Relaxed structures from a DFT study of RuH(PF3)4 adsorbed on Ru(0001)

They can include metastable forms and reference structures, such as a clean host or a free molecule. Learned potentials proposed many of the starting structures, and made any amorphous part.

A slab (F12HP4Ru101), relaxed in rev-vdW-DF2 with the first 50 atoms held:
118
Lattice="13.5531 0 0 -6.7765 11.7373 0 0 0 25" pbc="T T F"
Ru 0 1.565 6
Ru 2.711 1.565 6
Ru 5.421 1.565 6
Ru 8.132 1.565 6
Ru 10.842 1.565 6
Ru -1.355 3.912 6
Ru 1.355 3.912 6
Ru 4.066 3.912 6
Ru 6.777 3.912 6
Ru 9.487 3.912 6
Ru -2.711 6.26 6
Ru 0 6.26 6
Ru 2.711 6.26 6
Ru 5.421 6.26 6
Ru 8.132 6.26 6
Ru -4.066 8.607 6
Ru -1.355 8.607 6
Ru 1.355 8.607 6
Ru 4.066 8.607 6
Ru 6.776 8.607 6
Ru -5.421 10.955 6
Ru -2.711 10.955 6
Ru 0 10.955 6
Ru 2.711 10.955 6
Ru 5.421 10.955 6
Ru 1.355 0.782 8.138
Ru 4.066 0.782 8.138
Ru 6.777 0.782 8.138
Ru 9.487 0.782 8.138
Ru 12.198 0.782 8.138
Ru 0 3.13 8.138
Ru 2.711 3.13 8.138
Ru 5.421 3.13 8.138
Ru 8.132 3.13 8.138
Ru 10.843 3.13 8.138
Ru -1.355 5.477 8.138
Ru 1.355 5.477 8.138
Ru 4.066 5.477 8.138
Ru 6.777 5.477 8.138
Ru 9.487 5.477 8.138
Ru -2.711 7.825 8.138
Ru 0 7.825 8.138
Ru 2.711 7.825 8.138
Ru 5.421 7.825 8.138
Ru 8.132 7.825 8.138
Ru -4.066 10.172 8.138
Ru -1.355 10.172 8.138
Ru 1.355 10.172 8.138
Ru 4.066 10.172 8.138
Ru 6.777 10.172 8.138
Ru 0.007 1.571 10.277
Ru 2.712 1.563 10.265
Ru 5.427 1.56 10.277
Ru 8.14 1.567 10.26
Ru 10.853 1.57 10.263
Ru -1.355 3.919 10.281
Ru 1.357 3.92 10.292
Ru 4.055 3.919 10.277
Ru 6.781 3.919 10.287
Ru 9.489 3.916 10.266
Ru -2.712 6.265 10.282
Ru 0.002 6.258 10.292
Ru 2.708 6.26 10.283
Ru 5.426 6.259 10.284
Ru 8.133 6.255 10.269
Ru -4.065 8.616 10.275
Ru -1.364 8.605 10.27
Ru 1.363 8.598 10.269
Ru 4.07 8.605 10.258
Ru 6.772 8.613 10.269
Ru 2.718 10.934 10.272
Ru 5.426 10.95 10.257
Ru -5.421 10.952 10.284
Ru -2.711 10.956 10.299
Ru -0.009 10.969 10.274
Ru 1.332 0.765 12.325
Ru 9.53 0.794 12.314
Ru 12.232 0.791 12.329
Ru -0.022 3.135 12.334
Ru 10.868 3.139 12.337
Ru 5.415 3.161 12.322
Ru -1.357 5.473 12.341
Ru 1.36 5.481 12.344
Ru 4.067 5.501 12.338
Ru 6.763 5.531 12.346
Ru 9.503 5.502 12.336
Ru -2.746 7.813 12.334
Ru -0.005 7.836 12.341
Ru 2.744 7.798 12.337
Ru 5.424 7.827 12.336
Ru 8.132 7.831 12.338
Ru 1.313 10.136 12.327
Ru -4.091 10.158 12.339
Ru -1.358 10.159 12.339
Ru 6.778 10.165 12.343
Ru 4.04 0.803 12.355
Ru 6.816 0.787 12.371
Ru 2.723 3.107 12.357
Ru 4.05 10.19 12.413
Ru 8.136 3.176 12.473
F -0.091 9.338 13.989
H 7.155 0.566 14.091
F 3.511 2.037 14.056
P 3.232 11.066 14.383
P 7.446 3.351 14.592
Ru 8.659 1.438 14.723
F 5.897 3.251 15.027
F 2.4 9.95 15.218
F 11.847 2.065 15.524
F 7.768 4.59 15.541
F 4.414 11.189 15.479
F 10.488 3.998 15.695
P 10.339 2.433 15.785
F -0.221 11.401 16.5
P 7.771 0.645 16.605
F 10.366 2.313 17.356
F 7.153 1.683 17.614
F 1.874 11.576 17.624

A slab (F12HP4Ru101), relaxed in rev-vdW-DF2 with the first 50 atoms held:
118
Lattice="13.5531 0 0 -6.7765 11.7373 0 0 0 25" pbc="T T F"
Ru 0 1.565 6
Ru 2.711 1.565 6
Ru 5.421 1.565 6
Ru 8.132 1.565 6
Ru 10.842 1.565 6
Ru -1.355 3.912 6
Ru 1.355 3.912 6
Ru 4.066 3.912 6
Ru 6.777 3.912 6
Ru 9.487 3.912 6
Ru -2.711 6.26 6
Ru 0 6.26 6
Ru 2.711 6.26 6
Ru 5.421 6.26 6
Ru 8.132 6.26 6
Ru -4.066 8.607 6
Ru -1.355 8.607 6
Ru 1.355 8.607 6
Ru 4.066 8.607 6
Ru 6.776 8.607 6
Ru -5.421 10.955 6
Ru -2.711 10.955 6
Ru 0 10.955 6
Ru 2.711 10.955 6
Ru 5.421 10.955 6
Ru 1.355 0.782 8.138
Ru 4.066 0.782 8.138
Ru 6.777 0.782 8.138
Ru 9.487 0.782 8.138
Ru 12.198 0.782 8.138
Ru 0 3.13 8.138
Ru 2.711 3.13 8.138
Ru 5.421 3.13 8.138
Ru 8.132 3.13 8.138
Ru 10.843 3.13 8.138
Ru -1.355 5.477 8.138
Ru 1.355 5.477 8.138
Ru 4.066 5.477 8.138
Ru 6.777 5.477 8.138
Ru 9.487 5.477 8.138
Ru -2.711 7.825 8.138
Ru 0 7.825 8.138
Ru 2.711 7.825 8.138
Ru 5.421 7.825 8.138
Ru 8.132 7.825 8.138
Ru -4.066 10.172 8.138
Ru -1.355 10.172 8.138
Ru 1.355 10.172 8.138
Ru 4.066 10.172 8.138
Ru 6.777 10.172 8.138
Ru 0.002 1.565 10.272
Ru 2.706 1.564 10.27
Ru 5.432 1.572 10.285
Ru 8.135 1.568 10.281
Ru 10.828 1.566 10.279
Ru -1.359 3.911 10.264
Ru 1.353 3.909 10.279
Ru 4.059 3.907 10.274
Ru 6.774 3.904 10.269
Ru 9.481 3.9 10.279
Ru -2.711 6.261 10.273
Ru -0.005 6.261 10.279
Ru 2.702 6.256 10.278
Ru 5.411 6.27 10.267
Ru 8.135 6.26 10.268
Ru -4.065 8.613 10.275
Ru -1.358 8.604 10.271
Ru 1.347 8.607 10.275
Ru 4.069 8.595 10.268
Ru 6.775 8.608 10.256
Ru -5.417 10.954 10.275
Ru -2.715 10.953 10.268
Ru 0.011 10.965 10.285
Ru 2.702 10.959 10.268
Ru 5.422 10.96 10.269
Ru 1.352 0.778 12.338
Ru 4.077 0.781 12.335
Ru 12.251 0.78 12.33
Ru 0 3.126 12.335
Ru 2.708 3.122 12.341
Ru 5.383 3.114 12.332
Ru -1.356 5.476 12.335
Ru 1.35 5.474 12.338
Ru 4.033 5.486 12.322
Ru 6.75 5.506 12.301
Ru 9.512 5.521 12.33
Ru -2.716 7.825 12.336
Ru -0.006 7.825 12.34
Ru 2.703 7.793 12.322
Ru 5.423 7.826 12.317
Ru 8.144 7.844 12.324
Ru 4.08 10.136 12.303
Ru -4.064 10.174 12.337
Ru -1.347 10.178 12.335
Ru 1.322 10.151 12.333
Ru 6.801 10.169 12.325
Ru 6.71 0.749 12.372
Ru 10.824 3.121 12.373
Ru 9.575 0.709 12.598
Ru 8.112 3.232 12.592
H 8.108 1.546 13.461
F 6.671 5.403 14.456
F 3.954 10.115 14.459
P 10.194 0.056 14.749
P 7.858 4.098 14.745
Ru 9.555 2.384 14.769
F -0.766 2.873 15.256
F -1.961 4.942 15.253
P 11.319 3.405 15.545
F 11.525 0.161 15.631
F 8.613 5.201 15.626
F 6.766 3.529 15.765
F 2.379 11.133 15.769
P 8.888 2 16.873
F 7.547 1.225 17.13
F 11.495 3.508 17.115
F 9.823 1.178 17.832
F 8.641 3.222 17.83
